Relaxed structures from a DFT study of the aqueous equilibrium [Pd(NH2OH)(H2O)3]²⁺ + NH2OH ⇌ [Pd(NH2OH)2(H2O)2]²⁺ + H2O; ligand, in any protonation state: hydroxylamine

They can include metastable forms and fragments. Learned potentials proposed many of the starting structures.

A dissolved species (10 H, 2 N, 4 O and 1 Pd atoms, charge +2, singlet), relaxed in B3LYP-D4 in a continuum of water:
17
pbc="F F F"
Pd -0.143 -0.173 0.219
N -1.206 -0.263 -1.492
O -0.567 0.155 -2.669
H -1.556 -1.224 -1.62
H -2.028 0.352 -1.41
N 0.943 1.392 -0.484
O 1.5 2.234 0.492
H 0.366 2.001 -1.077
H 1.706 1.027 -1.074
O -1.266 -1.804 0.893
O 0.996 -0.051 1.985
H 0.174 -0.465 -2.813
H 1.699 1.651 1.253
H -0.714 -2.488 1.313
H -1.927 -1.554 1.563
H 1.574 -0.821 2.131
H 0.452 0.032 2.79

A dissolved species (10 H, 2 N, 4 O and 1 Pd atoms, charge +2, singlet), relaxed in B3LYP-D4 in a continuum of water:
17
pbc="F F F"
Pd -0.23 -0.312 0.298
N 0.931 1.357 0.339
O 1.577 1.668 -0.871
H 0.33 2.148 0.612
H 1.65 1.233 1.066
N 0.07 -0.667 -1.667
O -0.083 0.405 -2.554
H 1.002 -1.087 -1.81
H -0.626 -1.364 -1.96
O -0.537 0.056 2.339
O -1.424 -2.023 0.296
H 1.844 2.607 -0.834
H 0.541 1.092 -2.218
H -1.481 0.093 2.575
H -0.154 -0.642 2.901
H -1.079 -2.72 0.884
H -2.331 -1.845 0.605

A dissolved species (10 H, 2 N, 4 O and 1 Pd atoms, charge +2, singlet), relaxed in B3LYP-D4 in a continuum of water:
17
pbc="F F F"
Pd -0.041 -0.429 -0.235
N 0.992 -0.18 1.482
O 0.448 0.665 2.457
H 1.953 0.131 1.27
H 1.063 -1.103 1.93
N -0.403 1.555 -0.492
O 0.254 2.397 0.423
H -1.419 1.705 -0.419
H -0.106 1.816 -1.443
O 0.328 -2.47 -0.002
O -1.109 -0.684 -2.021
H 0.324 1.526 1.992
H -0.173 3.275 0.383
H -0.489 -2.995 0.067
H 0.821 -2.85 -0.752
H -0.568 -1.082 -2.727
H -1.876 -1.276 -1.914

A dissolved species (10 H, 2 N, 4 O and 1 Pd atoms, charge +2, singlet), relaxed in B3LYP-D4 in a continuum of water:
17
pbc="F F F"
Pd 0.277 -0.129 -0.315
N -1.354 -0.698 0.727
O -1.201 -1.871 1.483
H -2.11 -0.912 0.062
H -1.692 0.065 1.332
N -0.254 1.821 -0.171
O -1.593 2.008 0.209
H 0.362 2.275 0.519
H -0.099 2.269 -1.086
O 0.846 -2.123 -0.552
O 1.951 0.516 -1.397
H -0.584 -1.651 2.206
H -1.696 2.947 0.458
H 0.464 -2.699 0.137
H 1.81 -2.253 -0.513
H 2.779 0.436 -0.889
H 2.093 -0.001 -2.211

A dissolved species with 12 outer waters (34 H, 2 N, 16 O and 1 Pd atoms, charge +2, singlet), relaxed in B3LYP-D4 in a continuum of water:
53
pbc="F F F"
Pd 0.288 0.415 -1.535
N -1.526 0.068 -0.728
O -1.511 -0.864 0.327
H -2.197 -0.322 -1.411
H -1.912 0.962 -0.389
N 0.129 2.393 -1.127
O -1.127 2.882 -0.73
H 0.819 2.554 -0.365
H 0.414 2.936 -1.949
O 0.618 -1.633 -1.844
O 2.191 0.834 -2.294
H -0.815 -0.531 0.981
H -1.071 3.066 0.265
H -0.21 -2.185 -2.005
H 1.024 -1.938 -0.991
H 2.818 0.625 -1.54
H 2.394 0.158 -2.996
O -1.709 1.298 3.405
H -1.704 1.461 4.36
H -2.641 1.037 3.177
O 2.387 -1.26 -3.977
H 3.216 -1.763 -3.95
H 1.803 -1.685 -3.312
O -3.698 -1.465 -1.906
H -4.103 -1.528 -1.013
H -4.428 -1.354 -2.533
O -1.022 3.428 1.817
H -1.256 2.673 2.413
H -0.12 3.68 2.069
O -1.521 -3.058 -2.398
H -2.351 -2.552 -2.224
H -1.591 -3.858 -1.853
O -4.251 0.69 2.661
H -4.297 -0.097 2.068
H -4.854 0.491 3.394
O 3.536 0.187 -0.112
H 4.512 0.054 -0.034
H 3.098 -0.65 0.161
O 0.265 0 2.027
H -0.378 0.405 2.656
H 0.818 0.752 1.703
O 1.827 -1.923 0.567
H 2.089 -2.756 0.988
H 1.266 -1.458 1.221
O -4.128 -1.441 0.878
H -3.148 -1.351 0.817
H -4.284 -2.304 1.292
O 6.256 -0.062 0.071
H 6.566 -0.372 0.937
H 6.636 -0.693 -0.562
O 1.914 2.019 1.077
H 2.631 1.445 0.709
H 2.338 2.589 1.735
